Relaxed structures from a DFT study of these cases:
- an O vacancy with added 2 H near the interface of amorphous HfO2 on amorphous In2O3
- an O vacancy near the interface of amorphous HfO2 on amorphous In2O3

They can include metastable forms and reference structures, such as a clean host or a free molecule. Learned potentials proposed many of the starting structures, and made any amorphous part.

A periodic cell (H2Hf40In52O157), relaxed in r2SCAN:
251
Lattice="11 0 0 0 11 0 0 0 26.2338" pbc="T T T"
O 5.911 9.441 0.125
O 9.53 7.095 0.212
Hf 7.704 8.111 0.22
O 0.02 4.538 0.339
Hf 5.523 5.513 0.315
O 3.855 6.498 0.535
O 1.023 0.805 0.57
In 1.794 5.69 0.644
In 9.826 0.221 0.68
O 7.725 0.812 0.717
O 2.712 3.667 0.976
O 2.804 9.656 1.111
In 5.724 0.313 1.354
In 0.735 2.894 1.405
In 4.377 8.318 1.534
O 3.781 1.264 1.576
O 6.417 7.176 1.573
O 8.652 9.289 1.643
O 9.834 2.014 1.925
In 10.717 8.315 1.9
In 7.876 2.972 2.079
O 5.608 4.553 2.053
O 1.519 7.265 2.073
In 2.106 0.144 2.456
O 6.128 1.933 2.646
In 4.212 3.046 2.689
O 8.226 4.902 2.839
O 0.972 4.75 2.852
O 5.426 9.891 2.947
O 0.181 10.169 2.994
O 1.311 1.949 3.271
In 7.416 9.269 3.298
In 6.39 5.976 3.451
O 4.298 7.351 3.462
In 10.097 5.337 3.581
O 10.083 7.46 3.743
In 2.351 6.439 3.776
In 10.207 1.552 3.973
O 3.512 4.495 4.125
O 8.202 2.259 4.185
O 7.136 7.633 4.427
O 2.641 10.586 4.487
In 1.612 3.593 4.607
In 6.355 1.09 4.668
O 4.365 2.019 4.657
In 4.192 9.031 4.825
O 7.868 10.583 4.829
O 10.471 3.514 4.867
In 0.733 9.6 4.986
O 2.209 8.08 5.226
O 6.387 5.039 5.419
O 1.36 5.597 5.531
In 8.907 7.58 5.566
O 10.649 0.498 5.681
In 8.227 3.684 5.736
O 9.201 5.559 5.652
In 4.756 3.739 5.843
In 3.196 0.867 6.139
O 5.079 10.661 6.08
O 6.652 2.438 6.364
O 1.829 2.57 6.411
O 10.316 8.917 6.459
O 4.562 7.921 6.648
In 8.924 10.565 6.649
In 10.821 4.925 6.836
In 2.632 6.77 6.941
O 7.55 7.942 7.126
O 4.127 5.211 7.233
In 5.973 6.361 7.173
In 0.297 1.643 7.516
O 4.172 2.331 7.499
O 9.678 3.216 7.542
O 1.852 10.939 7.622
In 5.659 9.395 7.839
In 5.984 1.448 8.053
O 1.494 5.033 8.136
O 7.37 10.801 8.104
O 10.079 0.167 8.383
O 1.56 7.735 8.434
In 2.94 3.653 8.545
O 9.825 6.052 8.45
In 0.403 9.435 8.513
O 7.211 5.164 8.607
In 8.188 7.292 9.044
O 5.946 7.715 9.085
O 4.672 10.948 9.06
O 1.467 2.201 9.364
In 8.999 4.039 9.417
In 2.662 0.405 9.619
In 0.615 6.227 9.572
O 9.621 8.84 9.618
O 6.459 2.323 9.854
In 8.622 10.916 9.975
O 4.033 4.33 10.129
In 6.056 4.404 10.206
O 1.361 9.994 10.42
O 10.671 4.601 10.546
O 9.377 1.957 10.607
O 6.631 10.029 10.931
In 5.487 0.815 11.028
In 5.672 8.032 11.137
In 0.384 2.728 11.153
O 3.586 7.439 11.241
O 7.939 7.381 11.166
O 7.903 4.336 11.327
O 3.505 1.17 11.43
O 0.605 7.086 11.451
O 5.768 5.922 11.702
In 9.77 8.275 11.706
In 2.033 8.636 11.835
In 3.708 5.433 11.943
O 1.936 4.251 11.954
O 9.075 10.305 11.979
In 8.299 2.599 12.414
O 6.763 1.192 12.601
In 7.656 5.954 12.723
In 0.224 5.404 12.784
O 0.931 1.474 12.858
In 2.961 2.47 13.032
O 10.249 3.596 13.013
O 4.6 3.713 13.126
O 5.878 8.61 13.21
O 0.201 9.021 13.218
In 7.226 10.225 13.154
O 9.533 6.792 13.341
In 10.418 10.934 13.411
O 3.174 9.121 13.526
O 9.215 1.515 14.054
O 3.957 6.103 14.143
O 7.26 3.501 14.233
O 1.629 3.824 14.456
O 3.661 1.131 14.622
O 6.691 6.051 14.581
O 8.75 9.32 14.605
Hf 0.115 2.609 14.656
O 0.782 6.369 14.665
Hf 4.559 8.084 14.67
In 2.267 10.561 14.664
Hf 5.454 4.306 14.808
Hf 10.415 7.938 15.009
O 6.865 0.307 15.214
O 0.487 0.52 15.23
Hf 2.443 5.492 15.481
O 1.174 8.849 15.546
Hf 7.936 2.167 15.624
O 9.685 3.568 15.725
O 6.173 8.432 15.878
O 3.656 3.88 15.977
O 3.797 9.782 16.064
Hf 4.926 0.641 16.182
O 9.196 6.475 16.226
O 5.91 2.579 16.287
O 3.369 7.189 16.316
Hf 7.127 6.809 16.462
Hf 8.082 10.023 16.451
O 9.14 0.766 16.607
O 0.908 2.455 16.721
O 5.724 5.338 16.739
O 10.024 9.223 16.815
Hf 2.245 8.604 17.111
Hf 9.39 4.718 17.298
Hf 0.076 0.78 17.398
O 1.853 5.123 17.41
O 8.055 3.184 17.517
Hf 2.632 3.16 17.641
O 6.194 10.689 17.57
O 3.682 1.127 17.68
O 7.849 8.33 17.77
O 1.49 10.432 17.876
Hf 6.272 3.954 18.013
O 0.746 7.503 18.104
O 7.675 5.58 18.269
O 4.449 3.397 18.581
O 10.672 4.509 18.776
Hf 9.948 8.59 18.766
O 8.546 10.331 18.774
O 10.107 1.586 19.04
O 1.564 1.698 19.072
Hf 6.637 9.547 19.073
Hf 1.232 5.816 19.34
O 5.835 7.7 19.259
O 2.832 8.884 19.27
Hf 2.866 0.164 19.377
H 1.962 8.486 19.474
O 2.235 3.986 19.629
H 3.207 6.512 19.77
O 9.112 7.156 19.878
O 6.157 4.417 20.119
O 4.827 10.102 20.149
Hf 0.267 2.941 20.155
Hf 7.175 6.345 20.225
O 10.543 9.866 20.219
Hf 8.977 0.556 20.394
O 3.865 1.54 20.642
O 7.204 1.708 20.568
Hf 4.195 3.535 20.559
O 0.616 7.421 20.625
Hf 4.245 7.982 20.674
O 7.24 10.174 20.986
O 0.33 4.902 21.16
O 1.932 10.737 21.231
O 9.607 2.452 21.334
O 8.483 5.064 21.251
O 5.498 6.712 21.507
Hf 5.678 0.61 21.574
Hf 7.476 3.413 21.8
Hf 9.929 6.484 21.827
Hf 0.849 9.088 21.772
O 3.268 4.645 21.944
O 1.168 2.455 21.954
O 7.837 7.527 21.955
O 2.835 8.058 22.07
O 5.41 2.731 22.174
O 9.344 0.077 22.342
O 10.028 8.485 22.616
Hf 8.065 9.51 22.849
O 4.231 10.912 22.751
Hf 2.464 1.023 22.879
Hf 1.356 4.411 23.012
O 6.466 4.765 23.086
O 0.662 6.426 23.194
Hf 10.21 1.752 23.305
O 6.78 0.254 23.426
Hf 6.564 6.759 23.413
O 8.203 2.708 23.49
O 6.123 8.794 23.494
Hf 4.471 4.369 23.614
O 0.796 0.569 23.817
O 3.003 2.792 23.813
O 9.193 6.237 23.838
O 1.171 9.005 23.83
O 10.76 3.634 23.949
O 4.63 6.396 24.009
Hf 2.653 7.272 24.041
O 2.551 5.198 24.457
Hf 5.038 10.236 24.543
Hf 10.481 7.836 24.684
O 8.534 8.917 24.741
O 3.124 0.398 24.891
O 3.535 8.885 24.901
O 9.362 1.068 25.017
Hf 7.443 1.758 25.135
In 9.403 4.762 25.337
O 6.944 6.472 25.413
O 5.494 1.095 25.535
O 5.015 3.858 25.493
O 1.285 7.317 25.596
Hf 1.786 10.047 25.605
In 3.559 2.231 25.878
O 7.878 3.536 26.155
O 10.85 9.46 26.201

A periodic cell (H2Hf40In52O157), relaxed in r2SCAN:
251
Lattice="11 0 0 0 11 0 0 0 26.2338" pbc="T T T"
O 5.914 9.427 0.139
O 9.526 7.057 0.191
Hf 7.709 8.103 0.193
O 0.069 4.551 0.347
Hf 5.614 5.466 0.352
O 3.94 6.453 0.521
O 1.03 0.785 0.596
In 1.86 5.692 0.565
In 9.842 0.216 0.695
O 7.73 0.838 0.743
O 2.737 3.662 0.987
O 2.825 9.624 1.112
In 5.732 0.294 1.375
In 0.754 2.905 1.432
In 4.403 8.286 1.526
O 3.787 1.244 1.596
O 6.485 7.126 1.573
O 8.663 9.278 1.623
O 9.851 2.019 1.936
In 10.735 8.283 1.892
O 1.536 7.213 2.04
In 7.877 2.943 2.104
O 5.642 4.508 2.092
In 2.111 0.12 2.458
O 6.13 1.901 2.68
In 4.218 3.019 2.714
O 0.978 4.714 2.885
O 8.243 4.874 2.859
O 5.443 9.852 2.949
O 0.196 10.132 2.992
O 1.325 1.928 3.289
In 7.443 9.243 3.289
O 4.319 7.316 3.449
In 6.411 5.955 3.473
In 10.112 5.32 3.598
O 10.089 7.445 3.738
In 2.362 6.402 3.758
In 10.222 1.541 3.983
O 3.522 4.474 4.139
O 8.212 2.229 4.201
O 7.144 7.621 4.436
O 2.651 10.563 4.492
In 1.621 3.572 4.63
In 6.361 1.059 4.691
O 4.367 1.998 4.678
In 4.205 9.006 4.816
O 7.876 10.553 4.83
O 10.476 3.492 4.898
In 0.743 9.572 4.984
O 2.223 8.05 5.202
O 6.398 5.02 5.435
O 1.362 5.583 5.534
In 8.912 7.565 5.576
O 10.658 0.474 5.684
In 8.238 3.664 5.742
O 9.207 5.546 5.655
In 4.768 3.719 5.856
In 3.201 0.843 6.148
O 5.087 10.64 6.082
O 6.661 2.419 6.374
O 1.836 2.555 6.433
O 10.326 8.896 6.462
O 4.563 7.905 6.649
In 8.928 10.544 6.649
In 10.825 4.913 6.841
In 2.632 6.756 6.934
O 7.551 7.933 7.135
O 4.127 5.196 7.233
In 5.972 6.349 7.181
In 0.293 1.627 7.519
O 4.178 2.313 7.509
O 9.676 3.204 7.55
O 1.852 10.922 7.628
In 5.657 9.378 7.847
In 5.988 1.434 8.065
O 1.494 5.027 8.141
O 7.371 10.785 8.107
O 10.077 0.147 8.384
O 9.822 6.051 8.447
O 1.567 7.727 8.433
In 2.936 3.639 8.538
In 0.402 9.42 8.516
O 7.202 5.155 8.609
In 8.181 7.285 9.056
O 5.943 7.7 9.098
O 4.667 10.932 9.061
O 1.462 2.191 9.362
In 8.995 4.049 9.404
In 2.655 0.395 9.621
In 0.614 6.226 9.574
O 9.621 8.823 9.63
O 6.448 2.313 9.867
In 8.615 10.893 9.973
O 4.023 4.33 10.123
In 6.046 4.397 10.21
O 1.349 9.987 10.428
O 10.666 4.601 10.534
O 9.378 1.927 10.607
O 6.622 10.011 10.933
In 5.475 0.795 11.029
In 0.374 2.74 11.139
O 3.586 7.422 11.242
O 7.934 7.361 11.181
In 5.674 8.007 11.158
O 7.906 4.332 11.3
O 3.495 1.158 11.427
O 0.609 7.077 11.459
O 5.768 5.896 11.734
In 9.768 8.252 11.721
In 2.034 8.625 11.832
In 3.696 5.421 11.941
O 1.926 4.243 11.967
O 9.051 10.275 11.982
In 8.281 2.59 12.379
O 6.75 1.182 12.598
In 7.68 5.919 12.738
O 0.914 1.5 12.836
In 0.232 5.4 12.814
In 2.938 2.454 13.029
O 10.224 3.605 13.001
O 4.568 3.703 13.112
O 5.838 8.621 13.223
O 0.192 9.036 13.233
In 7.207 10.211 13.157
In 10.422 10.97 13.335
O 9.551 6.786 13.353
O 3.14 9.1 13.534
O 9.181 1.52 14.029
O 7.235 3.556 14.169
O 3.971 6.09 14.18
O 1.567 3.864 14.483
O 3.593 1.118 14.614
O 6.716 6.083 14.589
O 8.726 9.291 14.641
Hf 0.077 2.619 14.654
O 0.801 6.416 14.666
Hf 4.524 8.1 14.701
In 2.217 10.524 14.689
Hf 5.424 4.356 14.77
Hf 10.444 7.979 15.024
O 6.806 0.314 15.183
O 0.419 0.521 15.175
Hf 2.424 5.52 15.515
Hf 7.878 2.208 15.568
O 1.153 8.898 15.614
O 9.65 3.591 15.706
O 3.631 3.862 15.939
O 6.151 8.459 15.892
O 3.791 9.789 16.043
Hf 4.896 0.615 16.143
O 5.874 2.61 16.236
O 9.211 6.512 16.247
O 3.312 7.215 16.338
Hf 8.026 10.051 16.433
Hf 7.12 6.842 16.459
O 9.014 0.827 16.583
O 0.866 2.371 16.727
O 5.677 5.38 16.709
O 10.046 9.461 16.871
Hf 2.249 8.634 17.246
Hf 10.93 0.659 17.302
Hf 9.359 4.731 17.287
O 1.833 5.064 17.43
Hf 2.619 3.082 17.545
O 8.006 3.21 17.478
O 3.664 1.149 17.629
O 6.157 10.698 17.577
O 7.893 8.375 17.734
O 1.448 10.509 17.9
Hf 6.219 3.977 17.954
O 0.637 7.514 18.023
O 7.636 5.592 18.24
O 4.389 3.441 18.579
O 10.638 4.51 18.777
Hf 9.916 8.636 18.766
O 8.519 10.387 18.781
O 10.197 1.54 19.044
O 3.013 9.035 19.103
Hf 6.644 9.567 19.084
O 1.726 1.867 19.18
O 5.856 7.712 19.175
Hf 1.107 5.932 19.27
Hf 2.883 0.164 19.363
H 3.058 6.58 19.618
O 2.219 4.182 19.787
O 9.034 7.208 19.863
O 6.192 4.366 20.093
Hf 0.265 2.95 20.164
Hf 7.142 6.358 20.211
O 10.516 9.889 20.229
O 4.923 10.081 20.257
Hf 9.007 0.561 20.415
Hf 4.158 8.042 20.5
O 4.037 1.488 20.573
O 7.223 1.707 20.606
Hf 4.354 3.447 20.568
O 0.495 7.419 20.587
H 2.429 4.514 20.722
O 7.312 10.169 21.008
O 0.285 4.904 21.201
O 8.475 5.075 21.227
O 1.94 10.782 21.229
O 9.613 2.457 21.339
O 5.458 6.761 21.411
Hf 5.735 0.57 21.61
Hf 0.864 9.093 21.7
Hf 7.507 3.421 21.814
Hf 9.9 6.495 21.825
O 3.269 4.559 21.907
O 1.164 2.474 21.988
O 7.824 7.513 21.979
O 2.803 8.078 21.968
O 5.448 2.722 22.216
O 9.368 0.091 22.375
O 10.035 8.496 22.601
O 4.24 10.972 22.791
Hf 2.443 1.021 22.922
Hf 8.094 9.509 22.864
O 6.436 4.794 23.048
Hf 1.298 4.408 23.065
O 0.707 6.46 23.162
Hf 10.204 1.758 23.336
Hf 6.451 6.802 23.348
O 6.813 0.261 23.477
O 8.209 2.729 23.515
O 6.136 8.831 23.509
Hf 4.456 4.361 23.623
O 3.002 2.791 23.841
O 1.179 9.045 23.774
O 0.788 0.601 23.877
O 9.282 6.238 23.852
O 4.541 6.413 23.873
O 10.741 3.647 24
Hf 2.631 7.3 23.953
O 2.535 5.207 24.464
Hf 5.038 10.252 24.558
Hf 10.496 7.852 24.656
O 8.578 8.938 24.755
O 3.119 0.387 24.928
O 3.541 8.881 24.859
O 9.358 1.091 25.05
Hf 7.442 1.777 25.156
O 6.9 6.505 25.348
In 9.403 4.827 25.417
O 5.032 3.867 25.48
O 5.496 1.104 25.564
O 1.32 7.372 25.569
Hf 1.796 10.007 25.614
In 3.566 2.218 25.9
O 7.849 3.589 26.183
O 10.859 9.444 26.209

A periodic cell (H2Hf40In52O157), relaxed in r2SCAN:
251
Lattice="11 0 0 0 11 0 0 0 26.2338" pbc="T T T"
O 10.896 9.496 0.003
O 9.526 7.148 0.241
Hf 7.712 8.157 0.187
Hf 5.608 5.484 0.333
O 5.844 9.479 0.259
O 0.002 4.59 0.397
O 3.916 6.46 0.503
In 9.849 0.239 0.629
O 1.071 0.841 0.565
In 1.823 5.712 0.553
O 7.74 0.878 0.749
O 2.721 3.695 0.985
O 2.805 9.686 1.1
In 5.728 0.353 1.391
In 0.766 2.927 1.417
In 4.324 8.295 1.412
O 3.779 1.286 1.592
O 6.52 7.186 1.636
O 8.674 9.333 1.654
O 9.91 1.996 1.89
In 10.725 8.319 1.887
In 7.931 2.869 2.046
O 5.577 4.612 2.113
O 1.52 7.246 2.069
In 2.125 0.152 2.444
O 6.101 2.022 2.644
In 4.188 3.071 2.703
O 1.011 4.752 2.902
O 8.253 4.722 3.041
O 0.203 10.179 3.055
O 5.629 10.16 3.216
O 1.374 1.954 3.288
In 7.492 9.169 3.32
O 4.26 7.492 3.387
In 6.495 5.938 3.458
In 10.153 5.334 3.626
O 10.033 7.456 3.74
In 2.359 6.43 3.784
In 10.29 1.423 3.912
O 8.249 1.984 4.09
O 3.498 4.505 4.18
O 7.158 7.575 4.503
O 2.679 10.545 4.491
In 6.339 0.934 4.567
O 4.344 1.986 4.649
In 1.57 3.599 4.67
O 10.426 3.411 4.765
In 4.236 9.031 4.851
O 7.9 10.416 4.93
In 0.79 9.572 5.027
O 2.24 8.031 5.275
O 6.412 4.994 5.417
In 8.294 3.57 5.509
O 1.264 5.579 5.57
O 10.715 0.454 5.687
O 9.227 5.482 5.679
In 8.951 7.512 5.653
In 4.797 3.695 5.82
In 3.2 0.85 6.128
O 6.688 2.368 6.222
O 5.096 10.664 6.155
O 1.831 2.538 6.442
O 10.366 8.878 6.467
O 4.615 7.888 6.638
In 8.992 10.54 6.658
In 10.751 4.925 7.028
In 2.618 6.712 6.992
O 4.172 5.17 7.24
In 6.014 6.31 7.158
O 7.578 7.866 7.195
O 9.627 3.081 7.419
In 0.325 1.567 7.531
O 4.208 2.309 7.469
O 1.88 10.87 7.595
In 6 1.338 7.878
In 5.73 9.296 7.88
O 1.567 5.003 8.137
O 7.404 10.739 8.071
O 10.086 6.457 8.309
O 10.121 0.081 8.395
In 2.964 3.586 8.543
O 7.279 5.113 8.594
O 1.698 7.678 8.579
In 0.366 9.246 8.575
O 4.706 10.912 9.001
In 8.267 7.138 9.093
O 5.934 7.6 9.114
In 8.688 3.457 9.334
O 1.505 2.135 9.363
In 2.66 0.308 9.584
O 6.623 2.344 9.613
In 0.704 6.045 9.72
O 9.559 8.835 9.698
O 10.447 4.332 9.951
In 8.621 10.774 9.997
O 4.037 4.156 10.192
In 6.029 4.454 10.182
O 1.341 9.959 10.436
O 9.324 1.773 10.631
O 6.686 9.956 10.823
In 5.591 0.755 10.863
In 0.349 2.869 11.084
O 7.916 7.267 11.189
In 5.681 7.969 11.173
O 3.611 1.073 11.321
O 7.83 4.237 11.293
O 3.567 7.407 11.255
O 1.653 4.723 11.525
O 0.454 7.141 11.454
O 5.728 5.862 11.748
In 9.68 8.248 11.818
In 1.992 8.584 11.86
In 3.642 5.397 11.961
O 9.027 10.263 12.073
In 8.268 2.559 12.42
O 6.726 1.148 12.511
O 0.975 1.595 12.749
In 7.667 5.827 12.757
O 10.22 3.664 12.852
In 3.065 2.18 13.004
In 0.216 5.498 12.96
O 4.41 3.694 13.134
O 5.822 8.661 13.193
O 0.203 9.048 13.307
In 7.201 10.227 13.259
In 10.484 10.991 13.333
O 9.492 6.782 13.414
O 3.106 9.064 13.552
O 9.261 1.558 14.013
O 7.172 3.483 14.145
O 3.981 6.094 14.174
O 1.545 3.996 14.252
O 3.661 0.986 14.582
Hf 0.12 2.667 14.605
O 6.724 6.009 14.603
O 0.788 6.498 14.722
Hf 4.513 8.101 14.727
O 8.736 9.302 14.719
Hf 5.383 4.334 14.811
In 2.23 10.429 14.818
O 0.501 0.564 15.144
Hf 10.437 8.052 15.14
O 6.876 0.355 15.17
Hf 2.414 5.55 15.52
Hf 7.919 2.208 15.595
O 9.655 3.654 15.601
O 6.165 8.421 15.844
O 1.186 8.863 15.764
O 3.567 3.892 15.941
O 3.834 9.759 16.084
Hf 4.909 0.613 16.202
O 5.883 2.606 16.256
O 9.244 6.544 16.263
O 3.332 7.21 16.346
Hf 7.135 6.844 16.473
Hf 8.037 10.084 16.538
O 9.105 0.852 16.605
O 0.853 2.478 16.624
O 5.689 5.348 16.725
O 10.067 9.496 16.944
Hf 9.397 4.739 17.249
Hf 0.062 0.75 17.386
O 8.043 3.224 17.445
O 1.708 5.127 17.372
Hf 2.291 8.564 17.418
O 6.174 10.612 17.474
O 3.596 1.224 17.558
Hf 2.554 3.176 17.64
O 7.899 8.346 17.745
O 1.526 10.449 17.937
Hf 6.242 3.961 17.994
O 7.683 5.575 18.22
O 0.648 7.544 18.158
O 4.39 3.437 18.575
O 10.593 4.472 18.784
Hf 9.855 8.65 18.791
O 8.35 10.364 18.857
O 10.098 1.539 19.043
O 1.532 1.764 18.99
O 5.843 7.653 19.158
O 3.332 9.108 19.163
Hf 6.399 9.633 19.209
H 2.997 6.519 19.348
Hf 2.945 0.227 19.362
Hf 1.096 5.856 19.351
O 2.168 4.051 19.633
O 5.026 0.102 19.736
O 9.117 7.13 19.877
Hf 0.235 2.946 20.144
O 6.157 4.447 20.066
Hf 7.173 6.378 20.144
O 10.458 9.891 20.247
Hf 8.917 0.598 20.422
Hf 4.111 3.65 20.547
O 7.23 1.842 20.613
Hf 4.121 7.725 20.554
O 0.553 7.409 20.683
O 3.585 1.749 20.869
H 5.22 9.152 20.92
O 7.179 10.312 21.08
O 0.265 4.921 21.182
O 1.94 10.745 21.192
O 9.595 2.5 21.338
O 8.43 5.144 21.311
O 5.507 6.604 21.45
Hf 5.631 0.813 21.514
Hf 0.841 9.116 21.715
Hf 7.468 3.5 21.846
Hf 9.896 6.54 21.843
O 3.22 4.783 21.943
O 7.792 7.634 21.935
O 1.091 2.493 21.99
O 2.795 8.025 22.009
O 5.386 2.864 22.15
O 9.335 0.135 22.372
O 10.017 8.531 22.636
O 4.287 10.96 22.729
Hf 2.489 1.077 22.807
Hf 8.049 9.575 22.88
Hf 1.323 4.458 23.016
O 6.465 4.784 23.217
O 0.629 6.451 23.233
Hf 10.243 1.794 23.283
Hf 6.527 6.803 23.348
O 8.225 2.778 23.524
O 6.822 0.314 23.57
Hf 4.446 4.429 23.615
O 6.196 8.824 23.674
O 0.823 0.603 23.806
O 2.994 2.85 23.794
O 1.177 9.042 23.797
O 9.169 6.299 23.876
O 4.583 6.468 23.914
O 10.76 3.676 23.999
Hf 2.646 7.327 23.994
O 2.523 5.249 24.491
Hf 5.058 10.32 24.528
Hf 10.486 7.88 24.676
O 8.615 9.035 24.798
O 3.151 0.449 24.858
O 3.543 8.929 24.89
O 9.387 1.14 25.032
Hf 7.452 1.769 25.111
In 9.402 4.774 25.329
O 6.897 6.566 25.403
O 4.979 3.904 25.504
Hf 1.8 10.097 25.545
O 5.493 1.147 25.593
O 1.303 7.392 25.598
In 3.552 2.257 25.87
O 7.836 3.621 26.195

A periodic cell (H2Hf40In52O157, charge +2), relaxed in r2SCAN:
251
Lattice="11 0 0 0 11 0 0 0 26.2338" pbc="T T T"
Hf 5.416 5.594 0.237
O 5.87 9.51 0.182
O 9.55 7.178 0.274
Hf 7.708 8.129 0.274
O 10.961 4.572 0.4
O 1.047 0.842 0.532
O 3.735 6.586 0.459
In 9.84 0.23 0.658
O 7.744 0.823 0.733
In 1.711 5.74 0.779
O 2.686 3.725 0.967
O 2.786 9.747 1.087
In 5.732 0.392 1.385
In 0.746 2.9 1.371
In 4.285 8.355 1.473
O 3.776 1.325 1.565
O 6.341 7.284 1.606
O 8.662 9.33 1.689
O 9.885 2 1.878
In 10.702 8.376 1.927
In 7.931 2.927 2.024
O 5.473 4.704 2.019
O 1.523 7.392 2.144
In 2.124 0.193 2.452
O 6.099 2.086 2.599
In 4.177 3.123 2.678
O 8.223 4.841 2.872
O 1.007 4.864 2.857
O 0.168 10.252 3.036
O 1.358 2.007 3.249
O 5.59 10.198 3.173
In 6.438 5.965 3.408
O 4.221 7.535 3.439
In 7.451 9.236 3.356
In 10.1 5.363 3.586
O 10.055 7.487 3.768
In 10.26 1.474 3.91
In 2.324 6.51 3.854
O 8.223 2.092 4.083
O 3.48 4.542 4.165
O 7.168 7.582 4.453
O 2.643 10.593 4.484
In 6.317 1.013 4.556
O 4.34 2.023 4.623
In 1.561 3.648 4.635
O 10.424 3.474 4.708
In 4.188 9.076 4.893
O 7.867 10.514 4.919
In 0.752 9.627 5.029
O 2.205 8.102 5.338
O 6.395 5.019 5.375
In 8.277 3.599 5.573
O 1.277 5.613 5.574
In 8.943 7.531 5.646
O 10.677 0.5 5.677
O 9.208 5.5 5.652
In 4.771 3.735 5.81
In 3.178 0.895 6.123
O 5.063 10.693 6.148
O 6.665 2.398 6.238
O 1.803 2.57 6.404
O 10.33 8.925 6.462
O 4.597 7.916 6.659
In 8.959 10.575 6.662
In 10.755 4.966 6.998
In 2.62 6.755 7.03
In 6.01 6.338 7.139
O 4.17 5.204 7.242
O 7.558 7.895 7.165
O 9.625 3.129 7.409
In 0.318 1.601 7.525
O 4.184 2.345 7.455
O 1.86 10.908 7.598
In 5.975 1.375 7.892
In 5.703 9.333 7.888
O 1.558 5.036 8.136
O 7.377 10.765 8.078
O 10.063 6.475 8.283
O 10.099 0.127 8.388
In 2.957 3.624 8.547
O 7.277 5.138 8.581
O 1.675 7.718 8.599
In 0.358 9.299 8.567
O 4.691 10.952 9.017
In 8.252 7.177 9.073
O 5.948 7.639 9.11
In 8.695 3.497 9.34
O 1.496 2.172 9.353
In 2.647 0.348 9.599
O 6.622 2.371 9.618
In 0.673 6.081 9.701
O 9.55 8.865 9.678
O 10.439 4.374 9.991
In 8.61 10.809 9.991
O 4.042 4.17 10.19
In 6.032 4.476 10.171
O 1.325 9.995 10.446
O 9.329 1.807 10.631
In 5.571 0.81 10.883
O 6.665 9.996 10.861
In 0.355 2.884 11.082
O 7.919 7.303 11.178
O 3.569 7.418 11.242
In 5.672 7.993 11.164
O 3.589 1.11 11.349
O 7.828 4.257 11.305
O 1.667 4.716 11.545
O 0.459 7.15 11.451
O 5.728 5.887 11.732
In 9.688 8.269 11.793
In 2.001 8.598 11.835
In 3.65 5.405 11.952
O 9.039 10.284 12.052
In 8.282 2.579 12.428
O 6.728 1.185 12.521
O 0.963 1.589 12.742
In 7.664 5.865 12.73
O 10.237 3.669 12.883
In 0.223 5.505 12.938
In 3.046 2.224 13.04
O 4.455 3.69 13.125
O 5.832 8.648 13.202
In 7.195 10.237 13.201
In 10.512 0.004 13.29
O 0.207 9.05 13.296
O 9.503 6.787 13.401
O 3.118 9.041 13.55
O 9.276 1.552 14.016
O 7.212 3.475 14.186
O 1.617 3.92 14.24
O 3.967 6.077 14.169
O 3.652 0.995 14.61
Hf 0.134 2.656 14.596
O 6.702 6.012 14.573
Hf 4.531 8.076 14.708
O 8.711 9.261 14.666
Hf 5.408 4.3 14.798
O 0.774 6.414 14.759
In 2.244 10.409 14.801
O 0.516 0.544 15.144
Hf 10.427 8.017 15.092
O 6.894 0.336 15.156
Hf 2.439 5.498 15.515
Hf 7.945 2.179 15.605
O 9.694 3.627 15.649
O 1.19 8.817 15.724
O 3.599 3.843 15.95
O 6.173 8.413 15.866
O 3.841 9.737 16.099
Hf 4.926 0.604 16.191
O 5.907 2.584 16.269
O 9.218 6.517 16.264
Hf 7.139 6.81 16.435
O 3.356 7.165 16.357
Hf 8.067 10.042 16.462
O 9.149 0.794 16.59
O 0.904 2.457 16.631
O 5.705 5.332 16.715
O 10.032 9.326 16.87
Hf 9.395 4.728 17.267
Hf 0.108 0.747 17.357
O 1.797 5.089 17.416
Hf 2.272 8.515 17.359
O 8.06 3.209 17.471
O 6.242 10.678 17.483
O 3.676 1.145 17.644
Hf 2.605 3.115 17.645
O 7.822 8.327 17.795
O 1.526 10.394 17.911
Hf 6.263 3.957 17.994
O 0.665 7.468 18.17
O 7.655 5.59 18.254
O 4.428 3.412 18.581
O 10.618 4.44 18.785
Hf 9.887 8.589 18.766
O 8.48 10.34 18.809
O 10.13 1.511 19.026
O 1.56 1.673 18.992
Hf 6.559 9.61 19.101
Hf 1.124 5.771 19.343
O 3.154 8.886 19.261
Hf 2.93 0.097 19.37
O 5.795 7.765 19.398
H 3.126 6.215 19.542
O 2.181 3.946 19.641
O 9.157 7.096 19.892
O 4.955 10.649 19.907
Hf 0.28 2.884 20.132
O 6.167 4.428 20.103
Hf 7.188 6.356 20.219
O 10.51 9.795 20.253
Hf 8.981 0.544 20.381
Hf 4.152 3.552 20.548
Hf 4.028 7.538 20.547
O 7.235 1.708 20.555
O 0.663 7.319 20.736
O 3.679 1.617 20.815
O 7.183 10.157 21.05
O 0.297 4.854 21.181
O 1.956 10.682 21.214
O 9.607 2.439 21.316
O 8.457 5.085 21.298
Hf 5.654 0.687 21.528
O 5.531 6.65 21.581
Hf 0.894 9.036 21.743
Hf 7.516 3.392 21.78
Hf 9.938 6.473 21.846
O 3.292 4.747 21.899
O 1.121 2.415 21.974
O 7.864 7.558 21.968
O 5.438 2.761 22.136
O 2.933 7.966 22.137
O 9.37 0.065 22.334
O 10.062 8.483 22.666
O 4.289 10.851 22.731
Hf 2.523 1.026 22.798
H 5.393 8.579 22.763
Hf 8.124 9.528 22.823
Hf 1.359 4.41 23.007
O 6.539 4.694 23.17
Hf 10.269 1.727 23.276
O 0.553 6.349 23.293
O 6.812 0.191 23.539
O 8.252 2.671 23.471
Hf 6.79 6.613 23.479
O 6.031 8.728 23.475
Hf 4.491 4.398 23.591
O 0.866 0.521 23.805
O 3.02 2.819 23.753
O 1.219 8.939 23.838
O 9.072 6.205 23.861
O 10.803 3.59 23.993
O 4.787 6.364 24.166
Hf 2.724 7.284 24.157
O 2.609 5.218 24.388
Hf 5.024 10.368 24.61
Hf 10.499 7.805 24.71
O 8.393 8.838 24.715
O 3.184 0.459 24.859
O 9.405 1.018 24.989
O 3.557 8.946 24.953
Hf 7.487 1.707 25.101
In 9.415 4.677 25.294
O 4.981 3.887 25.493
O 7.005 6.453 25.518
Hf 1.768 10.136 25.531
O 5.508 1.175 25.566
O 1.266 7.271 25.626
In 3.55 2.298 25.864
O 7.917 3.482 26.13
O 10.856 9.486 26.168
